Relaxed structures from a DFT study of interstitial Cl in amorphous In-Ga-Zn oxide (In:Ga:Zn = 3:2:1)

They can include metastable forms and reference structures, such as a clean host or a free molecule. Learned potentials proposed many of the starting structures, and made any amorphous part.

A periodic cell (ClGa24In36O102Zn12, charge -1), relaxed in r2SCAN:
175
Lattice="12.9798 0 0 0 12.9798 0 0 0 12.9798" pbc="T T T"
Ga 0.22 7.562 0.013
O 2.351 3.291 0.105
O 6.453 6.538 0.058
O 1.923 6.892 0.108
O 3.476 11.326 0.213
O 4.398 5.072 0.392
In 8.371 7.418 0.479
Ga 10.033 1.104 0.552
In 8.097 3.347 0.554
O 0.336 9.298 0.595
In 11.005 5.021 0.702
O 8.198 1.173 0.816
In 4.518 3.036 0.812
O 4.42 8.658 0.853
Zn 3.978 0.102 1.087
O 8.984 5.399 1.118
O 10.222 2.865 1.228
Ga 0.943 3.724 1.225
O 12.085 6.788 1.218
O 11.146 12.796 1.186
In 9.86 10.829 1.378
Ga 4.812 10.35 1.532
In 0.211 0.449 1.552
Ga 5.728 5.783 1.6
Zn 2.947 7.61 1.599
O 9.404 8.652 1.827
O 0.771 11.471 1.909
O 2.384 0.57 2.121
O 5.426 1.606 2.114
O 0.079 2.387 2.14
O 6.763 4.161 2.072
In 7.049 0.185 2.288
O 5.214 12.067 2.267
O 1.577 4.948 2.488
O 4.279 6.425 2.658
O 6.97 6.817 2.696
In 0.028 9.506 2.68
O 8.36 11.575 2.65
O 3.998 3.551 2.849
O 11.517 4.784 2.927
O 11.144 10.472 2.947
O 1.558 7.915 2.963
O 3.183 10.44 2.961
In 0.07 6.291 3.071
O 5.861 9.664 3.093
In 11.277 2.754 3.198
In 8.229 5.221 3.276
Ga 3.205 5.094 3.381
Ga 10.081 8.152 3.512
Ga 1.793 11.88 3.488
In 3.369 1.692 3.558
Zn 6.141 2.866 3.565
O 10.368 0.887 3.772
O 0.166 0.107 3.949
In 5.623 7.762 3.93
O 11.928 7.988 3.872
O 7.446 1.313 4.162
In 7.601 10.297 4.152
In 4.613 11.388 4.215
In 11.324 12.03 4.243
O 9.576 6.474 4.251
O 9.321 3.596 4.374
O 0.869 10.479 4.419
In 2.469 9.109 4.604
O 3.018 12.811 4.644
Ga 9.11 1.731 4.781
O 9.178 9.165 4.759
O 1.873 2.492 4.879
O 6.64 4.363 4.856
Zn 10.998 5.207 4.878
O 3.899 7.666 4.949
O 6.444 11.792 5.015
O 4.86 1.871 5.063
Ga 0.437 1.422 5.206
O 3.235 4.991 5.228
O 0.017 5.619 5.234
O 12.048 2.636 5.314
O 6.577 8.575 5.646
Zn 12.676 7.559 5.744
O 3.847 10.336 5.831
In 6.405 0.585 6.06
In 4.993 3.754 6.138
Zn 8.445 7.902 6.141
In 1.389 4.158 6.165
O 1.486 8.078 6.234
O 11.118 11.56 6.228
Zn 3.106 1.112 6.334
In 8.287 4.18 6.325
O 9.45 1.835 6.596
In 3.311 6.709 6.636
O 10.453 4.758 6.781
O 7.869 6.17 6.81
O 11.082 7.783 6.81
O 1.035 0.686 6.866
O 6.729 2.487 6.897
O 3.302 2.942 7.166
O 4.513 0.045 7.336
Ga 5.845 8.742 7.33
In 11.261 2.832 7.395
Ga 4.301 11.168 7.375
O 7.825 12.567 7.361
O 8.608 9.375 7.533
Zn 1.533 9.37 7.618
In 10.659 9.76 7.626
In 12.578 12.257 7.571
O 0.341 3.199 7.835
O 5.068 5.208 7.751
O 2.118 5.467 7.776
Ga 10.766 6.286 7.832
O 4.107 8.217 7.823
Ga 9.49 0.292 7.936
O 5.933 10.49 7.955
O 12.799 10.255 8.113
O 11.332 0.836 8.292
Ga 6.766 5.875 8.328
Ga 7.844 10.912 8.293
O 2.791 10.708 8.354
O 7.925 4.147 8.509
Ga 7.206 2.44 8.677
O 6.568 7.723 8.677
O 9.796 11.551 8.735
Ga 0.997 1.733 8.767
In 3.323 4.058 8.928
Zn 4.354 0.876 9.111
O 12.067 6.028 9.121
Zn 0.962 6.385 9.11
O 8.656 1.421 9.235
O 9.546 6.654 9.185
O 1.547 8.213 9.284
O 0.817 12.822 9.36
O 10.74 3.394 9.522
O 2.697 1.945 9.559
O 5.635 2.234 9.551
O 10.845 8.983 9.692
In 3.542 8.431 9.812
Ga 2.222 11.681 9.786
In 8.046 8.09 10.095
O 7.945 10.223 10.108
In 9.096 4.879 10.237
In 12.862 9.509 10.215
O 7.183 5.863 10.279
O 1.431 4.942 10.395
O 3.754 12.447 10.435
Ga 9.763 2.124 10.502
O 0.244 2.142 10.56
Ga 10.921 7.187 10.621
Zn 10.044 10.722 10.607
In 12.446 4.216 10.68
O 4.039 4.2 10.805
Cl 6.768 12.757 10.809
In 12.357 0.192 11.034
O 4.69 9.614 11.006
O 1.67 10.409 10.977
O 11.89 11.198 11.104
O 4.305 6.981 11.19
O 12.585 7.706 11.297
Zn 5.791 1.759 11.427
O 8.745 3.276 11.51
In 5.715 5.172 11.537
O 10.814 5.391 11.481
In 2.225 1.754 11.64
O 10.568 1.044 11.707
O 9.408 7.649 11.654
Ga 4.6 11.322 11.683
Ga 7.451 10.55 11.934
In 2.71 5.346 12.018
O 7.084 8.72 12.123
Ga 5.296 8.19 12.276
O 9.167 10.936 12.444
O 0.969 0.168 12.486
O 4.143 1.323 12.491
O 6.248 3.285 12.477
O 12.768 4.227 12.882
O 5.987 11.055 12.948
In 1.436 10.959 12.97

A periodic cell (ClGa24In36O102Zn12, charge -1), relaxed in HSE06:
175
Lattice="12.9798 0 0 0 12.9798 0 0 0 12.9798" pbc="T T T"
Ga 0.228 7.572 0.015
O 2.34 3.308 0.104
O 6.46 6.546 0.087
O 1.922 6.884 0.107
O 3.478 11.338 0.212
O 4.41 5.068 0.394
Ga 10.037 1.122 0.543
In 8.385 7.408 0.45
In 8.098 3.353 0.554
O 0.366 9.303 0.606
In 11 5.025 0.721
O 8.203 1.185 0.811
In 4.523 3.042 0.814
O 4.411 8.669 0.856
Zn 3.984 0.111 1.096
O 8.986 5.404 1.121
O 10.211 2.868 1.247
Ga 0.934 3.723 1.236
O 12.105 6.772 1.212
O 11.143 12.813 1.173
In 9.85 10.834 1.376
In 0.203 0.45 1.542
Ga 4.809 10.355 1.534
Ga 5.731 5.781 1.618
Zn 2.939 7.603 1.602
O 9.404 8.639 1.802
O 0.768 11.487 1.893
O 2.39 0.564 2.143
O 5.429 1.605 2.097
O 0.085 2.373 2.147
O 6.776 4.154 2.077
In 7.055 0.199 2.273
O 5.236 12.063 2.262
O 1.571 4.95 2.493
O 8.336 11.57 2.615
O 4.266 6.414 2.659
In 0.017 9.517 2.673
O 3.982 3.541 2.843
O 6.939 6.787 2.753
O 11.543 4.767 2.928
O 11.146 10.503 2.928
O 1.541 7.93 2.965
O 3.187 10.468 2.958
In 0.071 6.297 3.07
O 5.846 9.655 3.103
In 11.284 2.742 3.193
In 8.219 5.212 3.29
Ga 3.198 5.084 3.384
Ga 10.059 8.125 3.49
Ga 1.8 11.905 3.467
In 3.36 1.701 3.572
Zn 6.154 2.846 3.565
O 10.384 0.88 3.788
O 11.911 7.995 3.847
In 5.596 7.763 3.946
O 0.174 0.117 3.95
In 7.586 10.307 4.113
O 7.463 1.293 4.157
O 9.591 6.447 4.222
In 4.612 11.399 4.212
In 11.356 12.03 4.248
O 9.321 3.592 4.381
O 0.867 10.496 4.384
In 2.454 9.142 4.588
O 3.028 12.818 4.642
O 9.12 9.136 4.705
Ga 9.121 1.73 4.782
O 1.87 2.499 4.89
O 6.659 4.338 4.867
Zn 11.012 5.182 4.876
O 3.854 7.682 4.925
O 4.877 1.874 5.045
O 6.44 11.782 5.014
Ga 0.435 1.428 5.212
O 3.238 5.002 5.235
O 0.041 5.626 5.235
O 12.036 2.626 5.309
Zn 12.656 7.565 5.722
O 6.54 8.526 5.666
O 3.835 10.346 5.818
In 6.411 0.578 6.051
In 5.016 3.746 6.128
Zn 8.416 7.906 6.138
In 1.415 4.154 6.184
O 1.463 8.118 6.229
O 11.162 11.537 6.217
Zn 3.102 1.093 6.337
In 8.304 4.167 6.331
O 9.446 1.844 6.597
In 3.21 6.756 6.597
O 10.472 4.757 6.788
O 7.89 6.147 6.813
O 11.082 7.795 6.814
O 1.028 0.679 6.859
O 6.734 2.466 6.899
O 3.327 2.933 7.152
O 4.517 0.032 7.333
Ga 5.836 8.709 7.347
In 11.266 2.83 7.393
Ga 4.301 11.156 7.367
O 7.813 12.57 7.363
O 8.619 9.392 7.499
In 10.662 9.765 7.634
In 12.57 12.273 7.582
Zn 1.509 9.379 7.651
O 0.345 3.184 7.81
O 5.134 5.119 7.785
O 2.159 5.454 7.802
Ga 10.761 6.296 7.83
O 4.11 8.157 7.832
Ga 9.474 0.3 7.944
O 5.925 10.463 7.945
O 12.791 10.28 8.141
O 11.315 0.84 8.271
Ga 6.802 5.845 8.337
O 2.791 10.715 8.35
Ga 7.841 10.904 8.275
O 7.957 4.128 8.511
Ga 7.208 2.439 8.675
O 6.59 7.695 8.677
O 9.784 11.553 8.715
Ga 1.015 1.755 8.78
In 3.452 4.05 8.892
Zn 4.362 0.86 9.114
O 12.054 6.077 9.129
Zn 0.966 6.368 9.137
O 8.653 1.422 9.249
O 9.537 6.647 9.182
O 1.556 8.212 9.302
O 0.824 12.846 9.358
O 10.758 3.397 9.534
O 2.713 1.963 9.566
O 5.639 2.229 9.552
O 10.839 8.992 9.687
In 3.548 8.388 9.809
Ga 2.216 11.685 9.779
In 8.046 8.082 10.094
O 7.939 10.215 10.094
In 9.112 4.882 10.246
In 12.841 9.535 10.23
O 7.191 5.833 10.289
O 3.752 12.437 10.433
Ga 9.768 2.134 10.502
O 1.376 4.977 10.464
O 0.257 2.149 10.563
Ga 10.932 7.188 10.604
Zn 10.031 10.734 10.595
In 12.437 4.21 10.728
O 4.039 4.244 10.794
Cl 6.759 12.753 10.826
In 12.374 0.206 11.045
O 4.647 9.602 11.003
O 1.63 10.45 10.983
O 11.869 11.232 11.079
O 4.317 6.984 11.205
O 12.562 7.755 11.318
Zn 5.788 1.768 11.434
O 8.767 3.288 11.521
O 10.82 5.4 11.489
In 2.224 1.779 11.641
In 5.72 5.188 11.557
O 9.403 7.637 11.633
O 10.588 1.066 11.704
Ga 4.588 11.309 11.676
Ga 7.447 10.533 11.923
In 2.712 5.343 12.024
O 7.075 8.703 12.094
Ga 5.286 8.207 12.282
O 9.156 10.914 12.448
O 0.974 0.191 12.49
O 4.129 1.347 12.497
O 6.254 3.298 12.478
O 12.726 4.181 12.912
O 5.975 11.022 12.928
In 1.451 10.968 12.977

A periodic cell (Ga24In36O102Zn12), relaxed in r2SCAN:
174
Lattice="12.9798 0 0 0 12.9798 0 0 0 12.9798" pbc="T T T"
O 2.343 3.305 0.031
O 1.839 6.711 0.109
O 3.616 11.209 0.126
O 4.486 4.985 0.29
In 8.067 3.305 0.536
In 8.215 7.573 0.523
Ga 10.02 1.089 0.558
O 0.452 9.225 0.556
In 10.921 5.043 0.685
O 8.176 1.121 0.793
In 4.545 2.94 0.756
O 4.253 8.562 0.842
Ga 0.924 3.751 1.134
O 8.903 5.444 1.089
Zn 4.033 12.973 1.078
O 10.179 2.853 1.237
O 12.021 6.815 1.19
O 11.15 12.799 1.207
In 9.868 10.841 1.321
In 0.232 0.419 1.534
Ga 5.709 5.78 1.515
Zn 2.843 7.466 1.592
Ga 4.612 10.157 1.647
O 9.369 8.699 1.848
O 0.79 11.423 1.856
O 6.716 4.134 2.033
O 2.41 0.465 2.111
O 5.397 1.485 2.143
O 0.096 2.382 2.068
O 5.341 11.853 2.05
In 7.07 0.149 2.326
O 1.52 4.905 2.493
O 4.252 6.328 2.614
O 6.934 6.805 2.619
In 0.041 9.479 2.635
O 8.407 11.559 2.641
O 3.94 3.479 2.744
O 11.446 4.8 2.886
O 3.177 10.399 2.936
O 11.157 10.451 2.893
In 0.014 6.28 3.034
O 1.523 7.873 2.975
O 5.79 9.556 3.145
In 11.312 2.762 3.16
In 8.206 5.205 3.237
Ga 3.175 5.005 3.36
In 3.382 1.642 3.527
Ga 10.065 8.187 3.52
Ga 1.79 11.861 3.457
Zn 6.133 2.848 3.554
O 10.423 0.916 3.818
O 0.168 0.085 3.909
O 11.897 7.994 3.857
In 5.593 7.642 3.95
O 7.475 1.34 4.144
In 7.587 10.238 4.055
In 4.636 11.356 4.169
In 11.307 12.007 4.195
O 9.482 6.52 4.265
O 9.341 3.624 4.362
O 0.891 10.451 4.38
In 2.452 9.052 4.63
O 3.056 12.749 4.603
Ga 9.126 1.767 4.772
Zn 10.889 5.209 4.847
O 9.162 9.183 4.803
O 6.486 11.838 4.844
O 6.664 4.349 4.868
O 3.844 7.554 4.92
O 4.891 1.887 4.993
O 1.944 2.39 4.982
Ga 0.441 1.362 5.208
O 3.176 4.859 5.208
O 12.885 5.637 5.178
O 12.162 2.706 5.286
Zn 12.634 7.576 5.717
O 6.563 8.461 5.653
O 3.908 10.254 5.771
In 6.38 0.568 6.017
In 1.192 4.163 6.022
Zn 8.43 7.805 6.082
In 5.006 3.701 6.165
O 1.446 8.03 6.231
O 11.12 11.476 6.175
Zn 3.066 1.084 6.308
In 8.266 4.129 6.38
O 9.433 1.878 6.597
In 3.364 6.591 6.637
O 1.018 0.584 6.832
O 10.427 4.739 6.77
O 11.061 7.762 6.836
O 7.904 6.13 6.918
O 6.688 2.413 6.959
O 4.509 0.003 7.231
Ga 5.768 8.716 7.296
Ga 4.248 11.153 7.316
O 7.836 12.555 7.295
O 3.607 2.71 7.386
In 11.263 2.845 7.389
In 12.557 12.191 7.533
O 5.027 5.3 7.614
Zn 1.504 9.294 7.628
In 10.633 9.745 7.586
O 2.029 5.385 7.652
O 8.557 9.286 7.657
O 0.37 3.128 7.796
Ga 10.813 6.236 7.844
O 4.026 8.212 7.8
Ga 9.5 0.281 7.914
O 5.905 10.483 7.869
O 12.747 10.19 8.131
O 11.335 0.82 8.19
O 2.708 10.717 8.249
Ga 6.678 5.891 8.33
Ga 7.778 10.945 8.252
O 7.912 4.007 8.534
Ga 7.215 2.297 8.735
O 6.478 7.74 8.697
O 9.788 11.52 8.683
Ga 0.883 1.67 8.806
Zn 4.276 1.059 8.925
In 3.041 4.006 8.926
O 12.154 5.779 8.988
Zn 0.954 6.376 9.03
O 9.617 6.643 9.214
O 8.673 1.266 9.313
O 1.521 8.179 9.316
O 0.72 12.78 9.35
O 10.715 3.37 9.52
O 2.585 1.92 9.585
In 8.237 8.279 9.667
O 10.694 9.015 9.729
Ga 2.168 11.674 9.703
O 5.859 1.695 9.751
In 3.545 8.406 9.817
O 7.815 10.342 10.095
In 9.046 4.851 10.193
O 7.131 5.784 10.201
In 12.813 9.493 10.216
O 1.447 4.916 10.334
O 3.693 12.477 10.279
Ga 9.771 2.098 10.516
O 0.163 2.121 10.575
In 12.403 4.257 10.646
Zn 10.022 10.812 10.595
O 4.076 4.192 10.657
Ga 10.704 7.291 10.797
O 1.668 10.398 10.924
O 4.748 9.617 10.981
In 12.352 0.159 11.092
O 11.874 11.164 11.134
O 4.248 6.995 11.205
O 12.448 7.714 11.29
O 8.789 3.276 11.528
In 5.766 5.024 11.489
O 10.712 5.484 11.478
Ga 4.56 11.383 11.484
Zn 5.95 1.223 11.611
In 2.227 1.704 11.647
O 9.082 7.825 11.595
O 10.557 1.007 11.725
In 2.787 5.335 11.923
Ga 7.41 10.754 11.887
O 6.19 12.168 11.869
Ga 5.274 8.216 12.303
O 6.254 3.064 12.414
O 9.145 11.093 12.398
O 1.002 0.113 12.48
O 4.106 1.221 12.514
O 12.686 4.251 12.835
O 6.801 9.268 12.802
O 6.394 6.649 12.921
In 1.527 10.907 12.94
Ga 0.197 7.504 12.95
